Relaxed structures from a DFT study of these cases:
- an O vacancy with added S near the interface of amorphous HfO2 on amorphous InGa3Zn2O8
- an O vacancy near the interface of amorphous HfO2 on amorphous InGa3Zn2O8

They can include metastable forms and reference structures, such as a clean host or a free molecule. Learned potentials proposed many of the starting structures, and made any amorphous part.

A periodic cell (Ga30Hf40In10O159SZn20, charge +2), relaxed in HSE06:
260
Lattice="11 0 0 0 11 0 0 0 25.96" pbc="T T T"
Ga 0.912 4.841 0.241
O 0.671 1.337 0.374
Ga 1.875 9.327 0.563
O 4.361 -0.001 0.665
O 4.583 5.736 0.732
O 0.693 7.947 0.771
O 3.539 8.464 0.912
Zn 4.807 1.904 1.013
O 10.309 5.821 0.978
In 9.76 2.459 1.097
O 7.72 9.978 1.331
Zn 7.31 0.87 1.72
O 1.888 5.516 1.712
O 7.255 5.881 1.704
Zn 7.151 7.977 1.797
In 9.803 9.878 1.846
O 1.04 10.351 1.903
Ga 1.429 1.321 2.115
Zn 5.778 4.602 2.118
Ga 4.557 9.793 2.102
O 3.186 2.047 2.182
O 6.256 2.636 2.165
Ga 0.551 6.779 2.293
O 9.136 7.832 2.309
O 0.627 3.066 2.377
O 9.361 0.898 2.481
Ga 8.949 5.592 2.547
In 3.502 6.806 2.456
O 8.919 3.72 2.564
Zn 2.69 3.865 2.72
O 5.275 8.102 2.862
O 5.802 0.074 3.018
O 1.733 7.884 3.176
O 4.289 4.974 3.387
O 3.356 10.183 3.44
O 10.626 5.797 3.572
Zn 4.071 1.02 3.693
Zn 7.592 2.857 3.656
Ga 1.511 9.706 3.693
Ga 0.232 4.082 3.905
O 1.188 0.785 4.02
O 10.329 9.697 3.99
O 8.192 6.116 4.268
In 10.111 0.849 4.507
In 9.099 8 4.455
Ga 6.779 10.696 4.504
O 1.966 4.313 4.573
Ga 5.503 7.936 4.705
O 7.146 8.93 4.683
O 8.046 1.027 4.945
O 3.493 6.976 4.891
O 10.317 2.976 5.045
O 6.63 3.613 5.099
Ga 3.515 5.132 5.158
O 3.733 1.91 5.302
Ga 7.225 5.253 5.523
O 1.664 9.487 5.575
O 5.889 6.483 5.71
O 5.946 0.267 6.039
In 1.923 1.199 5.978
Zn 5.107 2.904 6.144
Ga 2.812 8.188 6.059
O 4.619 8.782 6.343
O 9.767 7.967 6.413
O 10.795 0.375 6.561
Zn 0.024 9.406 6.652
Ga 7.52 1.17 6.789
Ga 10.539 3.406 6.824
O 4.12 4.548 6.827
O 10.516 5.202 7.142
Ga 4.775 10.453 7.157
O 1.156 2.632 7.269
O 7.886 5.302 7.263
Zn 5.679 7.29 7.409
O 3.068 0.097 7.473
O 9.123 2.35 7.549
O 6.345 2.365 7.604
Ga 9.086 6.704 7.56
O 2.036 7.658 7.644
Zn 0.924 6.089 7.906
O 8.324 10.825 7.854
O 7.378 7.743 8.24
Ga 9.949 0.687 8.264
In 7.716 3.667 8.614
Ga 4.198 4.738 8.709
O 0.378 10.012 8.716
O 5.773 10.491 8.697
Zn 2.029 2.515 8.932
O 4.543 6.714 8.897
Ga 7.427 9.484 8.878
Ga 2.205 10.458 8.974
O 10.199 7.07 9.089
Zn 5.456 1.549 9.222
O 3.896 2.975 9.312
O 2.335 5.59 9.273
Ga 2.805 7.508 9.383
O 3.447 9.262 9.646
O 6.009 4.669 9.662
O 9.089 4.305 9.995
Ga 10.713 8.806 10.003
O 2.085 0.876 10.107
O 9.804 1.144 10.11
O 0.804 3.342 10.147
O 7.145 2.17 10.159
O 8.893 9.339 10.157
In 6.218 6.69 10.264
Ga 9.527 5.992 10.468
O 1.324 7.912 10.59
O 6.322 8.847 10.576
Ga 1.512 4.888 10.779
Ga 4.793 9.948 10.807
O 4.893 0.774 10.942
Ga 8.191 0.95 11.023
O 8.097 6.839 11.16
Zn 6.379 3.6 11.334
Zn 0.794 0.479 11.425
In 10.249 3.087 11.416
O 10.96 5.556 11.534
In 3.538 2.175 11.566
O 2.917 4.19 11.662
Ga 7.896 8.721 11.68
O 0.057 9.686 11.839
O 5.064 6.522 11.995
O 7.837 10.618 12.237
Ga 1.04 8.171 12.537
O 4.393 9.501 12.546
Ga 4.127 5.118 12.619
O 10.567 1.31 12.676
O 7.759 1.934 12.732
O 5.07 3.449 12.761
O 2.347 1.064 12.916
S 8.164 3.53 12.873
O 2.095 6.564 12.932
O 0.598 3.681 13.168
Zn 5.517 8.041 13.222
Zn 9.839 10.505 13.153
O 10.472 7.486 13.341
O 7.437 8.232 13.383
Hf 0.262 5.605 13.676
Zn 3.149 10.376 13.683
Hf 7.065 0.534 14.198
Hf 0.998 2.007 14.216
O 1.872 8.79 14.189
Zn 8.75 7.281 14.412
O 3.973 5.25 14.461
O 9.455 5.388 14.589
Hf 2.998 7.081 14.782
O 8.755 10.531 14.754
O 5.274 1.644 14.872
O 4.849 7.832 15.033
O 0.413 0.198 15.235
Hf 4.984 3.642 15.175
O 10.311 2.542 15.299
O 1.379 5.858 15.325
O 6.006 10.284 15.344
O 2.41 2.737 15.44
O 7.888 1.835 15.467
Hf 8.681 3.797 15.535
O 3.001 10.601 15.606
O 6.693 4.526 15.741
Hf 9.625 0.812 16.094
O 7.92 7.487 16.265
Hf 1.27 9.603 16.296
Hf 4.61 0.413 16.435
Hf 6.178 8.588 16.477
O 2.564 7.698 16.702
O 10.865 7.919 16.694
O 4.415 3.559 17.041
O 0.431 4.107 17.133
Hf 0.949 6.221 17.27
Hf 2.228 3.146 17.374
O 8.763 4.462 17.369
O 10.241 10.315 17.451
O 6.072 1.11 17.711
Hf 7.046 5.666 17.664
O 5.459 7.098 17.663
O 4.82 9.663 17.681
Hf 9.168 8.409 17.809
O 3.487 1.492 17.908
O 9.467 1.812 17.884
O 7.493 9.598 17.881
O 2.055 9.996 18.029
O 2.453 5.069 18.172
Hf 3.656 8.05 18.506
O 1.045 1.813 18.567
Hf 5.309 2.703 18.818
Hf 10.266 3.606 18.759
O 8.273 6.813 18.775
O 6.267 4.47 18.924
O 10.836 5.756 18.932
O 1.691 7.505 19.095
Hf 10.238 0.457 19.209
Hf 2.724 0.394 19.448
Hf 6.621 10.972 19.351
O 10.175 8.394 19.567
O 7.027 1.998 19.88
O 3.894 6.513 19.886
O 4.731 0.922 20.053
O 8.922 4.427 20.062
Hf 1.826 5.645 20.084
O 3.437 9.43 20.096
O 8.549 10.741 20.108
O 0.831 3.883 20.285
O 0.837 10.785 20.284
Hf 9.503 6.376 20.45
O 9.96 2.062 20.456
O 4.351 3.481 20.458
Hf 0.918 8.756 20.62
O 6.28 9.747 20.994
O 2.453 1.65 21.133
Hf 7.752 3.248 21.274
Hf 4.702 5.335 21.372
O 0.433 6.763 21.352
O 8.19 7.647 21.362
Hf 0.624 2.286 21.551
O 6.679 4.92 21.792
O 2.658 5.528 21.9
Hf 4.462 9.036 21.906
Hf 8.246 9.585 21.856
Hf 4.304 2.007 22.038
O 10.383 9.436 21.998
O 5.38 7.182 22.118
O 2.357 8.413 22.14
O 9.13 5.527 22.367
O 6.298 2.172 22.518
O 4.28 10.955 22.534
Hf 7.314 6.637 22.931
O 8.749 2.798 22.974
O 4.307 3.967 22.968
O 0.512 3.471 23.139
O 0.517 0.929 23.241
Hf 1.685 6.784 23.183
O 7.357 8.657 23.521
O 8.784 10.731 23.525
Hf 10.769 10.159 23.819
Hf 9.692 4.383 23.922
O 3.225 1.709 24.036
O 0.377 8.2 24.018
O 4.351 8.926 24.038
Hf 7.157 2.185 24.416
O 3.188 6.371 24.447
O 5.886 5.929 24.468
O 0.367 5.784 24.55
O 8.623 6.426 24.649
Hf 3.979 10.863 24.578
O 6.136 0.287 24.665
Hf 1.323 2.203 24.676
Hf 4.201 4.476 24.87
O 1.974 10.271 24.965
O 8.091 3.877 25.117
Hf 7.572 9.964 25.169
O 5.472 2.985 25.422
Hf 4.737 7.452 25.367
O 10.73 3.495 25.549
O 2.381 3.827 25.511
Hf 10.24 7.349 25.45
O 9.684 9.403 25.572
Zn 7.287 5.467 25.815
O 8.258 1.248 25.891
O 6.409 8.352 25.95

A periodic cell (Ga30Hf40In10O159SZn20, charge +1, net moment 1 μB), relaxed in HSE06:
260
Lattice="11 0 0 0 11 0 0 0 25.96" pbc="T T T"
Ga 0.911 4.846 0.232
O 0.669 1.338 0.373
Ga 1.87 9.328 0.564
O 4.576 5.737 0.731
O 4.354 10.994 0.663
O 0.684 7.95 0.77
O 3.532 8.461 0.914
Zn 4.799 1.9 1.015
O 10.304 5.823 0.973
In 9.759 2.459 1.098
O 7.712 9.979 1.331
Zn 7.305 0.871 1.719
O 1.881 5.512 1.709
O 7.242 5.876 1.706
Zn 7.137 7.975 1.803
In 9.795 9.872 1.844
O 1.034 10.35 1.903
Ga 1.419 1.314 2.121
Zn 5.771 4.593 2.124
Ga 4.548 9.788 2.104
O 3.177 2.04 2.182
O 6.253 2.627 2.159
Ga 0.542 6.772 2.289
O 9.12 7.823 2.309
O 0.617 3.058 2.384
O 9.357 0.895 2.477
In 3.496 6.799 2.464
O 8.905 3.718 2.557
Ga 8.935 5.59 2.551
Zn 2.677 3.856 2.721
O 5.266 8.096 2.868
O 5.787 0.068 3.015
O 1.722 7.878 3.168
O 4.278 4.959 3.383
O 3.342 10.176 3.438
O 10.615 5.79 3.566
Zn 4.051 1.009 3.703
Zn 7.59 2.844 3.659
Ga 1.498 9.697 3.698
Ga 0.219 4.076 3.912
O 1.178 0.776 4.028
O 10.319 9.689 3.975
O 8.179 6.106 4.274
In 10.096 0.833 4.51
In 9.093 7.991 4.458
Ga 6.764 10.686 4.502
O 1.953 4.309 4.569
Ga 5.5 7.924 4.716
O 7.139 8.922 4.674
O 8.026 1.024 4.933
O 3.482 6.961 4.878
O 10.291 2.963 5.034
O 6.607 3.606 5.082
Ga 3.506 5.119 5.162
O 3.698 1.921 5.295
Ga 7.214 5.236 5.532
O 1.651 9.456 5.571
O 5.873 6.463 5.712
O 5.915 0.262 6.024
In 1.901 1.202 5.996
Zn 5.084 2.899 6.142
Ga 2.805 8.164 6.06
O 4.613 8.759 6.34
O 9.772 7.954 6.401
O 10.784 0.358 6.554
Zn 0.032 9.382 6.678
Ga 7.489 1.173 6.784
Ga 10.476 3.406 6.817
O 4.104 4.537 6.828
O 10.503 5.202 7.083
Ga 4.768 10.43 7.157
O 1.093 2.628 7.281
O 7.879 5.271 7.266
Zn 5.666 7.246 7.431
O 3.058 0.07 7.458
O 9.076 2.335 7.533
O 6.308 2.359 7.593
Ga 9.059 6.703 7.55
O 2.043 7.618 7.64
O 8.297 10.802 7.808
Zn 0.894 6.066 7.915
Ga 9.902 0.678 8.232
O 7.39 7.739 8.164
In 7.665 3.661 8.663
Ga 4.199 4.689 8.726
O 0.403 9.955 8.686
O 5.767 10.471 8.693
Zn 1.942 2.496 8.943
O 4.528 6.678 8.915
Ga 7.427 9.454 8.861
Ga 2.217 10.412 8.969
O 10.222 7.025 9.057
Zn 5.438 1.54 9.214
O 3.828 2.923 9.28
O 2.296 5.537 9.269
Ga 2.802 7.468 9.384
O 3.465 9.227 9.629
O 5.962 4.609 9.664
O 9.183 4.253 9.919
Ga 10.722 8.766 9.977
O 2.059 0.829 10.094
O 9.823 1.063 10.082
O 7.167 2.102 10.105
O 8.91 9.28 10.091
In 6.196 6.601 10.312
O 0.845 3.209 10.353
Ga 9.548 5.946 10.442
O 1.334 7.896 10.579
O 6.333 8.808 10.551
Ga 1.526 4.839 10.807
Ga 4.813 9.932 10.787
O 4.863 0.774 10.926
Ga 8.218 0.944 11.078
O 8.111 6.817 11.074
Zn 0.545 0.542 11.198
In 3.435 2.145 11.489
O 10.982 5.549 11.529
Zn 6.477 3.239 11.588
In 10.182 3.176 11.57
O 2.991 4.205 11.638
Ga 7.928 8.675 11.644
O 0.059 9.693 11.799
O 5.039 6.557 12.02
O 7.949 10.523 12.219
Ga 1.048 8.202 12.52
O 4.404 9.507 12.532
Ga 4.194 5.099 12.633
O 10.553 1.337 12.671
O 7.607 1.875 12.654
O 5.075 3.453 12.878
S 8.242 4.138 12.871
O 2.092 6.598 12.941
O 2.384 1.1 12.951
Zn 9.845 10.486 13.14
O 0.63 3.721 13.219
Zn 5.548 8.078 13.228
O 10.473 7.505 13.307
O 7.467 8.151 13.347
Hf 0.299 5.648 13.696
Zn 3.157 10.406 13.654
Hf 7.101 0.629 14.196
Hf 1.028 2.006 14.203
O 1.873 8.82 14.184
Zn 8.784 7.293 14.433
O 3.995 5.285 14.474
Hf 3.027 7.11 14.77
O 8.776 10.579 14.758
O 5.304 1.675 14.911
O 9.644 5.517 14.868
O 4.873 7.861 15.038
Hf 5.019 3.677 15.172
O 0.438 0.222 15.25
O 10.328 2.566 15.296
O 1.448 5.867 15.332
O 6.025 10.307 15.333
O 7.916 1.888 15.494
O 2.411 2.739 15.458
Hf 8.724 3.848 15.52
O 3.031 10.603 15.6
O 6.717 4.573 15.756
Hf 9.645 0.845 16.096
O 7.931 7.529 16.275
Hf 1.297 9.622 16.282
Hf 4.634 0.43 16.421
Hf 6.193 8.622 16.473
O 2.582 7.724 16.697
O 10.886 7.949 16.693
O 4.424 3.587 17.05
O 0.439 4.114 17.146
Hf 0.951 6.235 17.25
Hf 2.245 3.16 17.374
O 8.748 4.437 17.393
O 10.244 10.335 17.461
O 6.086 1.13 17.717
Hf 7.048 5.678 17.666
O 5.47 7.122 17.665
O 4.845 9.688 17.702
Hf 9.181 8.431 17.803
O 3.505 1.51 17.907
O 9.487 1.822 17.902
O 7.508 9.621 17.897
O 2.073 10.011 18.027
O 2.456 5.096 18.167
Hf 3.668 8.07 18.495
O 1.071 1.815 18.587
Hf 5.314 2.721 18.81
Hf 10.262 3.62 18.754
O 8.29 6.826 18.77
O 6.259 4.502 18.946
O 10.841 5.774 18.928
O 1.697 7.524 19.092
Hf 10.238 0.462 19.217
Hf 6.619 10.982 19.346
Hf 2.724 0.415 19.437
O 10.181 8.414 19.571
O 7.031 2.015 19.883
O 3.901 6.532 19.883
O 4.734 0.936 20.055
O 8.929 4.444 20.074
Hf 1.83 5.662 20.07
O 3.432 9.439 20.102
O 8.545 10.759 20.123
O 0.836 3.9 20.289
O 0.842 10.795 20.288
Hf 9.511 6.393 20.444
O 9.96 2.075 20.465
O 4.345 3.487 20.453
Hf 0.933 8.77 20.611
O 6.279 9.752 20.995
O 2.457 1.655 21.142
Hf 7.761 3.256 21.271
O 0.438 6.777 21.349
Hf 4.707 5.342 21.355
O 8.189 7.655 21.362
Hf 0.63 2.302 21.544
O 6.682 4.924 21.798
O 2.665 5.542 21.891
Hf 4.463 9.042 21.9
Hf 8.246 9.593 21.854
Hf 4.309 2.011 22.029
O 10.382 9.447 21.998
O 5.383 7.187 22.116
O 2.358 8.424 22.148
O 9.136 5.541 22.373
O 6.301 2.176 22.52
O 4.284 10.96 22.536
Hf 7.314 6.642 22.929
O 8.75 2.804 22.978
O 4.307 3.972 22.961
O 0.512 3.478 23.14
O 0.514 0.935 23.241
Hf 1.684 6.791 23.174
O 7.355 8.662 23.523
O 8.779 10.737 23.528
Hf 10.765 10.165 23.816
Hf 9.69 4.387 23.921
O 3.223 1.711 24.041
O 0.373 8.205 24.016
O 4.351 8.928 24.038
Hf 7.155 2.189 24.416
O 3.183 6.373 24.445
O 0.365 5.789 24.546
O 5.881 5.932 24.468
Hf 3.976 10.864 24.576
O 6.133 0.29 24.669
Hf 1.32 2.205 24.675
O 8.614 6.432 24.653
Hf 4.2 4.478 24.862
O 1.97 10.271 24.965
O 8.087 3.882 25.116
Hf 7.567 9.965 25.168
O 5.468 2.988 25.422
Hf 10.236 7.352 25.446
Hf 4.731 7.452 25.369
O 10.728 3.498 25.549
O 2.378 3.831 25.506
O 9.678 9.405 25.573
Zn 7.28 5.47 25.816
O 8.257 1.251 25.89
O 6.403 8.351 25.953

A periodic cell (Ga30Hf40In10O159SZn20), relaxed in HSE06:
260
Lattice="11 0 0 0 11 0 0 0 25.96" pbc="T T T"
O 6.249 8.42 0.017
Ga 0.861 4.838 0.173
O 0.647 1.343 0.407
Ga 1.801 9.363 0.574
O 4.291 10.992 0.665
O 4.498 5.746 0.752
O 10.277 5.837 0.928
O 0.478 8.101 0.852
O 3.432 8.463 0.921
Zn 4.782 1.888 1.015
In 9.764 2.457 1.12
O 7.743 9.966 1.271
Zn 7.316 0.85 1.677
O 1.824 5.522 1.653
O 7.19 5.857 1.702
Zn 7.091 7.977 1.768
In 9.804 9.814 1.821
O 1.054 10.383 1.957
O 6.242 2.631 2.143
Zn 5.713 4.584 2.092
Ga 4.509 9.778 2.091
Ga 1.413 1.305 2.153
O 3.162 2.038 2.187
Ga 0.511 6.78 2.26
O 9.024 7.791 2.347
O 0.595 3.046 2.396
O 9.36 0.867 2.473
Ga 8.894 5.633 2.549
In 3.461 6.772 2.475
O 8.928 3.743 2.583
Zn 2.617 3.853 2.7
O 5.226 8.085 2.854
O 5.787 0.061 2.952
O 1.717 7.865 3.142
O 4.226 4.912 3.373
O 10.596 5.807 3.545
O 3.357 10.17 3.476
Zn 7.562 2.871 3.626
Zn 4.036 1.009 3.716
Ga 1.516 9.678 3.732
Ga 0.151 4.081 3.897
O 10.301 9.665 3.967
O 1.191 0.784 4.08
O 8.181 6.093 4.294
Ga 6.75 10.686 4.449
In 10.105 0.812 4.506
In 9.053 7.993 4.49
O 1.89 4.281 4.567
Ga 5.455 7.912 4.701
O 7.098 8.923 4.678
O 8.033 1.003 4.916
O 3.457 6.896 4.87
O 10.307 2.969 5.085
O 6.614 3.605 5.085
Ga 3.453 5.057 5.156
O 3.676 2.008 5.258
Ga 7.218 5.233 5.552
O 1.615 9.337 5.577
O 5.881 6.467 5.709
O 5.856 0.301 5.927
In 1.884 1.36 6.035
Zn 5.091 2.908 6.137
Ga 2.743 8.039 6.09
O 4.549 8.737 6.287
O 9.746 7.949 6.435
O 10.822 0.382 6.546
Ga 7.483 1.14 6.742
Zn 0.024 9.376 6.684
O 4.057 4.515 6.826
Ga 10.491 3.42 6.864
Ga 4.7 10.431 7.043
O 7.957 5.234 7.252
O 10.535 5.187 7.287
O 3.02 0.119 7.394
O 1.076 2.659 7.443
Zn 5.666 7.302 7.395
O 6.324 2.337 7.558
O 9.102 2.353 7.584
Ga 9.121 6.667 7.597
O 2.002 7.455 7.657
O 8.348 10.807 7.753
Ga 9.957 0.676 8.233
O 7.408 7.708 8.177
Zn 0.904 5.927 8.28
O 5.817 10.418 8.484
In 7.692 3.646 8.658
Ga 4.228 4.734 8.711
O 0.366 9.937 8.672
O 4.513 6.731 8.838
Ga 7.438 9.461 8.78
Ga 2.172 10.512 8.93
Zn 5.643 1.393 9.135
Zn 1.795 2.655 9.224
O 10.16 7.005 9.2
O 3.745 3.058 9.391
O 6.013 4.718 9.426
Ga 2.821 7.493 9.367
O 3.44 9.27 9.448
O 2.365 5.595 9.608
Ga 10.672 8.785 10.011
O 1.988 0.864 10.115
O 9.955 1.039 10.084
O 7.239 2.071 10.059
O 8.854 9.459 10.113
In 6.25 6.653 10.177
O 8.79 4.267 10.399
O 6.287 8.837 10.443
O 0.695 3.558 10.518
O 1.371 7.984 10.546
O 4.897 0.641 10.697
Ga 9.454 5.966 10.658
Ga 4.741 9.855 10.675
Ga 8.325 0.933 10.985
O 8.064 7.011 11.094
Zn 0.531 0.43 11.283
Ga 1.607 5.021 11.258
In 3.861 2.215 11.394
Zn 7.236 3.554 11.64
Ga 7.801 8.907 11.618
O 10.916 5.781 11.705
O 0.004 9.606 11.837
In 10.222 3.127 11.916
O 5.008 6.498 11.855
O 2.887 3.976 12.177
O 7.572 10.769 12.192
O 5.471 3.406 12.327
O 4.235 9.319 12.339
Ga 1.176 8.139 12.433
O 8.419 2.114 12.487
Ga 4.467 4.92 12.518
O 0.236 1.465 12.831
O 2.006 6.442 12.837
O 3.025 1.205 13.017
Zn 5.492 8.031 13.077
O 7.37 8.375 13.3
S 8.488 4.956 13.413
O 0.478 3.889 13.517
O 10.488 7.742 13.571
Zn 3.332 10.366 13.617
Zn 10.19 9.68 13.708
Hf 0.077 5.812 13.848
Hf 1.696 2.349 13.952
Hf 7.442 0.847 14.067
O 2.111 8.655 14.07
O 4.351 5.29 14.335
Zn 8.405 7.109 14.263
Hf 3.147 6.95 14.677
O 8.86 10.695 14.717
O 4.929 7.898 14.935
O 5.779 1.962 14.964
O 0.336 10.434 15.085
O 8.676 2.155 15.238
O 6.19 10.483 15.219
O 1.582 5.756 15.268
Hf 5.124 3.794 15.438
O 3.134 3.017 15.456
O 3.153 10.668 15.524
O 0.802 1.87 15.697
O 10.035 5.726 15.661
Hf 8.842 4.075 15.879
O 6.914 4.82 15.897
Hf 10.073 0.778 16.01
O 8.011 7.757 16.07
Hf 1.558 9.352 16.178
Hf 4.795 0.52 16.297
Hf 6.236 8.693 16.345
O 2.772 7.638 16.581
O 0.019 7.925 16.781
O 10.951 3.878 17.017
Hf 0.614 5.981 17.043
Hf 1.895 2.874 17.163
O 5.057 4.011 17.375
O 10.097 10.278 17.449
O 5.508 7.186 17.623
O 4.913 9.801 17.597
O 6.111 1.197 17.691
Hf 9.156 8.366 17.71
O 3.54 1.68 17.805
O 9.603 1.732 17.825
O 8.399 4.189 17.8
Hf 6.737 5.512 17.935
O 7.472 9.537 17.902
O 2.205 9.915 17.947
O 2.132 4.76 17.965
Hf 3.672 8.035 18.433
O 1.109 1.608 18.569
O 8.217 6.735 18.682
Hf 5.262 2.681 18.931
Hf 10.091 3.528 18.905
O 10.752 5.648 18.909
O 1.714 7.454 19.065
Hf 10.183 0.331 19.179
Hf 6.553 10.894 19.241
Hf 2.722 0.371 19.316
O 10.119 8.318 19.539
O 6.196 4.552 19.615
O 3.867 6.303 19.618
O 6.962 1.977 19.898
Hf 1.804 5.55 19.906
O 4.672 0.86 19.967
O 3.492 9.355 20.049
O 8.463 10.715 20.076
O 0.838 10.65 20.173
O 0.796 3.79 20.279
O 8.937 4.417 20.333
O 9.966 1.962 20.408
O 4.147 3.37 20.492
Hf 9.448 6.413 20.452
Hf 0.905 8.663 20.536
O 6.211 9.728 20.919
O 2.401 1.475 21.137
Hf 4.715 5.275 21.233
Hf 7.531 3.292 21.291
O 0.392 6.688 21.286
O 8.074 7.634 21.335
Hf 0.611 2.2 21.51
O 2.66 5.558 21.742
Hf 8.151 9.581 21.794
Hf 4.44 9.025 21.871
O 10.301 9.388 21.941
O 5.283 7.15 21.996
Hf 4.194 1.973 22.074
O 6.599 4.907 22.083
O 2.311 8.389 22.086
O 6.192 2.155 22.547
O 9.106 5.7 22.535
O 4.295 10.936 22.554
O 8.681 2.77 22.895
O 4.207 3.951 22.944
Hf 7.225 6.678 22.981
O 0.505 3.408 23.1
Hf 1.652 6.742 23.076
O 0.448 0.895 23.241
O 7.109 8.737 23.428
O 8.706 10.696 23.472
Hf 10.697 10.111 23.745
Hf 9.702 4.282 23.8
O 3.177 1.674 24.028
O 0.394 8.184 23.987
O 4.243 8.893 24.027
Hf 7.102 2.23 24.423
O 3.099 6.339 24.419
O 0.299 5.761 24.486
O 5.782 5.975 24.498
Hf 3.946 10.825 24.58
O 6.117 0.309 24.722
Hf 1.28 2.145 24.681
Hf 4.141 4.485 24.822
O 8.407 6.791 24.778
O 8.043 3.996 24.974
O 1.93 10.3 24.976
Hf 7.515 9.913 25.11
O 5.428 3.013 25.426
Hf 10.206 7.339 25.387
Hf 4.617 7.451 25.388
O 10.677 3.476 25.512
O 2.327 3.801 25.476
O 9.639 9.42 25.486
Zn 7.258 5.526 25.797
O 8.243 1.377 25.897
